Relaxed structures from a DFT study of Mo((CH3)3CN)Cl adsorbed on Mo(110)

They can include metastable forms and reference structures, such as a clean host or a free molecule. Learned potentials proposed many of the starting structures, and made any amorphous part.

A slab (C4ClH9Mo65N), relaxed in rev-vdW-DF2 with the first 32 atoms held:
80
Lattice="10.9074 0 0 -3.6358 10.2836 0 0 0 25" pbc="T T F"
Mo 0 0 6
Mo 2.727 0 6
Mo 5.454 0 6
Mo 8.181 0 6
Mo -0.909 2.571 6
Mo 1.818 2.571 6
Mo 4.545 2.571 6
Mo 7.272 2.571 6
Mo -1.818 5.142 6
Mo 0.909 5.142 6
Mo 3.636 5.142 6
Mo 6.363 5.142 6
Mo -2.727 7.713 6
Mo 0 7.713 6
Mo 2.727 7.713 6
Mo 5.454 7.713 6
Mo 0.909 1.285 8.226
Mo 3.636 1.285 8.226
Mo 6.363 1.285 8.226
Mo 9.089 1.285 8.226
Mo 0 3.856 8.226
Mo 2.727 3.856 8.226
Mo 5.454 3.856 8.226
Mo 8.181 3.856 8.226
Mo -0.909 6.427 8.226
Mo 1.818 6.427 8.226
Mo 4.545 6.427 8.226
Mo 7.272 6.427 8.226
Mo -1.818 8.998 8.226
Mo 0.909 8.998 8.226
Mo 3.636 8.998 8.226
Mo 6.363 8.998 8.226
Mo 8.187 0.017 10.446
Mo 1.812 2.544 10.449
Mo 5.481 7.762 10.41
Mo 0.008 0.008 10.466
Mo 4.53 2.577 10.5
Mo 7.252 2.582 10.475
Mo 9.989 2.574 10.467
Mo 0.903 5.116 10.452
Mo 3.626 5.118 10.462
Mo 9.086 5.143 10.459
Mo 6.373 5.151 10.454
Mo -2.709 7.72 10.46
Mo 0.008 7.711 10.466
Mo 2.749 7.714 10.46
Mo -0.894 10.275 10.469
Mo 1.829 10.272 10.472
Mo 4.643 6.478 12.541
Mo 3.675 1.227 12.633
Mo 0.884 1.293 12.576
Mo 6.383 1.274 12.594
Mo 9.086 1.274 12.608
Mo -0.004 3.846 12.604
Mo 8.119 3.855 12.616
Mo -0.95 6.409 12.605
Mo 7.322 6.403 12.624
Mo -1.823 8.988 12.601
Mo 0.852 8.999 12.64
Mo 6.352 8.993 12.571
Mo 2.674 3.873 12.698
Mo 1.775 6.413 12.662
Mo 3.647 9.001 12.66
Mo 5.444 3.825 12.795
N 4.086 3.696 14.382
Mo 3.473 5.633 14.444
Cl 2.304 8.021 14.704
H 4.194 0.978 14.844
H 2.521 1.591 15.24
H 6.211 2.335 15.491
C 3.574 1.574 15.564
C 4.139 2.985 15.696
C 5.592 2.924 16.187
H 6.027 3.934 16.244
H 2.244 3.858 16.37
H 3.637 1.012 16.509
C 3.288 3.77 16.711
H 3.706 4.783 16.887
H 5.644 2.458 17.183
H 3.286 3.269 17.692

A slab (C4ClH9Mo65N), relaxed in rev-vdW-DF2 with the first 32 atoms held:
80
Lattice="10.9074 0 0 -3.6358 10.2836 0 0 0 25" pbc="T T F"
Mo 0 0 6
Mo 2.727 0 6
Mo 5.454 0 6
Mo 8.181 0 6
Mo -0.909 2.571 6
Mo 1.818 2.571 6
Mo 4.545 2.571 6
Mo 7.272 2.571 6
Mo -1.818 5.142 6
Mo 0.909 5.142 6
Mo 3.636 5.142 6
Mo 6.363 5.142 6
Mo -2.727 7.713 6
Mo 0 7.713 6
Mo 2.727 7.713 6
Mo 5.454 7.713 6
Mo 0.909 1.285 8.226
Mo 3.636 1.285 8.226
Mo 6.363 1.285 8.226
Mo 9.089 1.285 8.226
Mo 0 3.856 8.226
Mo 2.727 3.856 8.226
Mo 5.454 3.856 8.226
Mo 8.181 3.856 8.226
Mo -0.909 6.427 8.226
Mo 1.818 6.427 8.226
Mo 4.545 6.427 8.226
Mo 7.272 6.427 8.226
Mo -1.818 8.998 8.226
Mo 0.909 8.998 8.226
Mo 3.636 8.998 8.226
Mo 6.363 8.998 8.226
Mo 0.015 0.014 10.439
Mo 3.622 5.113 10.437
Mo -2.706 7.764 10.417
Mo 2.74 0.015 10.472
Mo 5.463 0.003 10.464
Mo 1.813 2.571 10.468
Mo 4.543 2.557 10.46
Mo 7.267 2.58 10.491
Mo 9.99 2.568 10.462
Mo -1.807 5.136 10.455
Mo 0.9 5.136 10.453
Mo 6.328 5.124 10.473
Mo 0.012 7.717 10.453
Mo 2.727 7.72 10.461
Mo 5.471 7.721 10.481
Mo 4.569 10.268 10.48
Mo 7.4 6.443 12.535
Mo 0.879 1.24 12.604
Mo 9.107 1.236 12.605
Mo 3.635 1.296 12.596
Mo 6.375 1.258 12.574
Mo -0.044 3.846 12.618
Mo 2.745 3.862 12.587
Mo -0.842 6.418 12.621
Mo 1.747 6.423 12.613
Mo -1.835 8.996 12.57
Mo 0.924 9 12.605
Mo 8.254 3.784 12.686
Mo 5.411 3.972 12.738
Mo 4.415 6.463 12.688
Mo 3.589 8.992 12.671
Mo 6.319 8.929 12.765
N 4.962 8.047 14.195
Mo 6.076 6.12 14.435
Cl 6.808 3.793 14.878
H 3.324 10.049 15.261
H 8.672 0.238 15.466
H 2.623 7.629 15.6
C 4.669 8.374 15.653
C 4.25 9.836 15.825
H 3.812 6.398 16.073
H 6.788 8.753 16.064
C 3.548 7.465 16.174
H 6.292 7.08 16.491
C 5.96 8.148 16.461
H 4.053 10.05 16.888
H 3.348 7.675 17.236
H 5.804 8.405 17.52

A slab (C4ClH9Mo65N), relaxed in rev-vdW-DF2 with the first 32 atoms held:
80
Lattice="10.9074 0 0 -3.6358 10.2836 0 0 0 25" pbc="T T F"
Mo 0 0 6
Mo 2.727 0 6
Mo 5.454 0 6
Mo 8.181 0 6
Mo -0.909 2.571 6
Mo 1.818 2.571 6
Mo 4.545 2.571 6
Mo 7.272 2.571 6
Mo -1.818 5.142 6
Mo 0.909 5.142 6
Mo 3.636 5.142 6
Mo 6.363 5.142 6
Mo -2.727 7.713 6
Mo 0 7.713 6
Mo 2.727 7.713 6
Mo 5.454 7.713 6
Mo 0.909 1.285 8.226
Mo 3.636 1.285 8.226
Mo 6.363 1.285 8.226
Mo 9.089 1.285 8.226
Mo 0 3.856 8.226
Mo 2.727 3.856 8.226
Mo 5.454 3.856 8.226
Mo 8.181 3.856 8.226
Mo -0.909 6.427 8.226
Mo 1.818 6.427 8.226
Mo 4.545 6.427 8.226
Mo 7.272 6.427 8.226
Mo -1.818 8.998 8.226
Mo 0.909 8.998 8.226
Mo 3.636 8.998 8.226
Mo 6.363 8.998 8.226
Mo 7.261 2.555 10.45
Mo 0.92 5.177 10.431
Mo -0.008 7.73 10.446
Mo 4.521 10.262 10.431
Mo 2.716 0.004 10.469
Mo 10.898 0.006 10.469
Mo -0.906 2.574 10.469
Mo 1.821 2.582 10.464
Mo 4.543 2.565 10.457
Mo -1.8 5.14 10.492
Mo 3.641 5.139 10.465
Mo 6.372 5.137 10.471
Mo -2.72 7.712 10.472
Mo 2.726 7.714 10.464
Mo 5.46 7.714 10.462
Mo 1.805 10.282 10.461
Mo 3.645 1.285 12.601
Mo 6.346 1.308 12.61
Mo 9.072 1.294 12.622
Mo 2.772 3.869 12.598
Mo 5.507 3.861 12.621
Mo 1.826 6.439 12.572
Mo 4.536 6.429 12.615
Mo 7.186 6.478 12.627
Mo -1.804 8.932 12.597
Mo 0.89 8.982 12.596
Mo 3.638 9.024 12.577
Mo 6.349 8.997 12.603
Mo 0.934 1.25 12.731
Mo 0.099 3.876 12.655
Mo 8.119 3.914 12.716
Mo -0.944 6.374 12.659
N -1.373 4.561 14.177
Mo -0.758 2.533 14.47
H 8.101 6.778 14.998
Cl 0.891 0.972 15.283
H -0.27 6.862 15.336
H 7.197 5.288 15.456
C -1.537 5.101 15.587
C 8.075 5.91 15.692
H 0.608 5.396 15.84
C -0.329 5.96 15.97
H 8.473 3.199 16.241
C 9.266 3.908 16.558
H -0.67 3.381 16.687
H 7.953 6.321 16.707
H -0.407 6.287 17.019
H 8.996 4.246 17.57

A slab (C4ClH9Mo65N), relaxed in rev-vdW-DF2 with the first 32 atoms held:
80
Lattice="10.9074 0 0 -3.6358 10.2836 0 0 0 25" pbc="T T F"
Mo 0 0 6
Mo 2.727 0 6
Mo 5.454 0 6
Mo 8.181 0 6
Mo -0.909 2.571 6
Mo 1.818 2.571 6
Mo 4.545 2.571 6
Mo 7.272 2.571 6
Mo -1.818 5.142 6
Mo 0.909 5.142 6
Mo 3.636 5.142 6
Mo 6.363 5.142 6
Mo -2.727 7.713 6
Mo 0 7.713 6
Mo 2.727 7.713 6
Mo 5.454 7.713 6
Mo 0.909 1.285 8.226
Mo 3.636 1.285 8.226
Mo 6.363 1.285 8.226
Mo 9.089 1.285 8.226
Mo 0 3.856 8.226
Mo 2.727 3.856 8.226
Mo 5.454 3.856 8.226
Mo 8.181 3.856 8.226
Mo -0.909 6.427 8.226
Mo 1.818 6.427 8.226
Mo 4.545 6.427 8.226
Mo 7.272 6.427 8.226
Mo -1.818 8.998 8.226
Mo 0.909 8.998 8.226
Mo 3.636 8.998 8.226
Mo 6.363 8.998 8.226
Mo 4.523 2.553 10.445
Mo 7.251 2.554 10.449
Mo 0.014 7.725 10.446
Mo -2.692 7.753 10.412
Mo 0 0.019 10.46
Mo 2.731 0.011 10.467
Mo -0.912 2.58 10.47
Mo 1.804 2.583 10.47
Mo 0.892 5.148 10.472
Mo 3.646 5.132 10.495
Mo 6.345 5.125 10.46
Mo -1.826 5.162 10.46
Mo 2.743 7.697 10.478
Mo 5.461 7.727 10.452
Mo 1.823 10.275 10.47
Mo 4.548 10.282 10.458
Mo 9.087 1.245 12.607
Mo 0.903 1.282 12.608
Mo 3.645 1.27 12.584
Mo 6.358 1.27 12.602
Mo 0.031 3.805 12.637
Mo 2.683 3.875 12.622
Mo 1.787 6.451 12.6
Mo 7.272 6.528 12.551
Mo 3.658 8.935 12.622
Mo -1.823 8.982 12.57
Mo 0.895 8.997 12.609
Mo 6.322 9.036 12.624
Mo 5.484 3.795 12.689
Mo 8.18 3.812 12.663
Mo -0.919 6.435 12.658
Mo 4.51 6.419 12.78
N 4.755 5.04 14.339
Mo 6.809 5.142 14.433
Cl -1.424 4.852 14.697
H 2.179 4.16 15.02
H 2.29 5.947 15.251
H 4.157 2.69 15.624
C 2.618 4.968 15.646
C 4.141 4.869 15.694
H 4.438 6.982 16.164
H 5.629 3.389 16.333
C 4.532 3.5 16.27
C 4.69 5.998 16.585
H 2.185 4.843 16.652
H 5.796 5.943 16.677
H 4.116 3.373 17.281
H 4.287 5.925 17.606

A slab (C4ClH9Mo65N), relaxed in rev-vdW-DF2 with the first 32 atoms held:
80
Lattice="10.9074 0 0 -3.6358 10.2836 0 0 0 25" pbc="T T F"
Mo 0 0 6
Mo 2.727 0 6
Mo 5.454 0 6
Mo 8.181 0 6
Mo -0.909 2.571 6
Mo 1.818 2.571 6
Mo 4.545 2.571 6
Mo 7.272 2.571 6
Mo -1.818 5.142 6
Mo 0.909 5.142 6
Mo 3.636 5.142 6
Mo 6.363 5.142 6
Mo -2.727 7.713 6
Mo 0 7.713 6
Mo 2.727 7.713 6
Mo 5.454 7.713 6
Mo 0.909 1.285 8.226
Mo 3.636 1.285 8.226
Mo 6.363 1.285 8.226
Mo 9.089 1.285 8.226
Mo 0 3.856 8.226
Mo 2.727 3.856 8.226
Mo 5.454 3.856 8.226
Mo 8.181 3.856 8.226
Mo -0.909 6.427 8.226
Mo 1.818 6.427 8.226
Mo 4.545 6.427 8.226
Mo 7.272 6.427 8.226
Mo -1.818 8.998 8.226
Mo 0.909 8.998 8.226
Mo 3.636 8.998 8.226
Mo 6.363 8.998 8.226
Mo -0.898 2.607 10.431
Mo 9.082 5.16 10.446
Mo 2.703 7.691 10.431
Mo 1.807 10.268 10.45
Mo 0.003 0.011 10.464
Mo 8.184 0.003 10.469
Mo 1.823 2.568 10.465
Mo 4.554 2.567 10.471
Mo 7.29 2.57 10.492
Mo 0.908 5.143 10.464
Mo 3.642 5.143 10.462
Mo 6.37 5.141 10.472
Mo -0.013 7.711 10.461
Mo 5.445 7.719 10.469
Mo 8.17 7.717 10.469
Mo -0.911 10.278 10.458
Mo 0.954 1.298 12.598
Mo 3.689 1.29 12.621
Mo 0.008 3.869 12.571
Mo 2.718 3.858 12.615
Mo 5.368 3.908 12.628
Mo -0.928 6.412 12.596
Mo 4.53 6.426 12.603
Mo 7.286 6.362 12.597
Mo 1.821 6.453 12.577
Mo -1.81 8.998 12.601
Mo 0.892 9.021 12.61
Mo 3.618 9.007 12.622
Mo 6.301 1.343 12.716
Mo 9.189 1.304 12.656
Mo 8.147 3.804 12.658
Mo 6.387 8.963 12.732
N 7.717 1.992 14.177
Mo 4.695 10.246 14.47
H 6.284 4.211 14.994
H 8.817 4.299 15.329
Cl 6.344 8.686 15.284
H 5.38 2.721 15.451
C 7.554 2.536 15.586
C 6.257 3.344 15.689
H 9.698 2.837 15.84
C 8.76 3.398 15.967
H 6.656 0.637 16.25
C 7.452 1.346 16.56
H 8.423 0.818 16.687
H 6.134 3.756 16.703
H 8.68 3.729 17.014
H 7.188 1.689 17.572
